Relaxed structures: Fm-3m Pt(100) on Pbcn MgTe2O5(110)

10 cells of Pt(100) on 1 of MgTe2O5(110), with [01-3] along [001]; the film is strained by +2.9% and −4.5% in the plane and +1.6% along its normal. The learned potential PET-MAD placed the film on the substrate, for up to three pairs of terminations. DFT then relaxed up to 6 Å on each side of the interface, with the rest of the substrate held and the rest of the film rigid, and the same atoms of each slab alone.

The strained slab of Fm-3m Pt(100) alone (Pt60), relaxed in r2SCAN+rVV10:
60
Lattice="5.9394 0 0 0 12.8125 0 0 0 23.04" pbc="T T F"
Pt 3.195 0.415 6.618
Pt 0.82 1.698 6.618
Pt 4.383 2.978 6.619
Pt 2.008 4.26 6.619
Pt 5.571 5.54 6.619
Pt 3.196 6.823 6.619
Pt 0.819 8.102 6.619
Pt 4.384 9.386 6.619
Pt 2.007 10.665 6.619
Pt 5.571 11.947 6.618
Pt 4.978 1.052 8.552
Pt 2.602 2.333 8.552
Pt 0.227 3.615 8.553
Pt 3.79 4.896 8.553
Pt 1.414 6.177 8.552
Pt 4.978 7.459 8.553
Pt 2.602 8.74 8.552
Pt 0.227 10.021 8.553
Pt 3.79 11.303 8.553
Pt 1.414 12.584 8.552
Pt 3.198 0.405 10.526
Pt 0.822 1.686 10.526
Pt 4.386 2.967 10.525
Pt 2.01 4.249 10.526
Pt 5.574 5.53 10.526
Pt 3.198 6.811 10.525
Pt 0.822 8.092 10.526
Pt 4.386 9.374 10.526
Pt 2.01 10.655 10.526
Pt 5.574 11.937 10.526
Pt 4.981 1.041 12.512
Pt 2.605 2.322 12.512
Pt 0.229 3.603 12.512
Pt 3.793 4.885 12.512
Pt 1.417 6.166 12.512
Pt 4.981 7.447 12.512
Pt 2.605 8.729 12.512
Pt 0.229 10.01 12.512
Pt 3.793 11.291 12.512
Pt 1.417 12.572 12.512
Pt 3.202 0.4 14.501
Pt 0.826 1.681 14.501
Pt 4.389 2.962 14.501
Pt 2.014 4.244 14.501
Pt 5.577 5.525 14.501
Pt 3.202 6.806 14.501
Pt 0.826 8.087 14.501
Pt 4.389 9.369 14.501
Pt 2.014 10.65 14.501
Pt 5.577 11.931 14.501
Pt 4.986 1.042 16.443
Pt 2.61 2.323 16.443
Pt 0.234 3.604 16.443
Pt 3.798 4.885 16.443
Pt 1.422 6.167 16.443
Pt 4.986 7.448 16.443
Pt 2.61 8.729 16.443
Pt 0.234 10.01 16.443
Pt 3.798 11.292 16.443
Pt 1.422 12.573 16.443
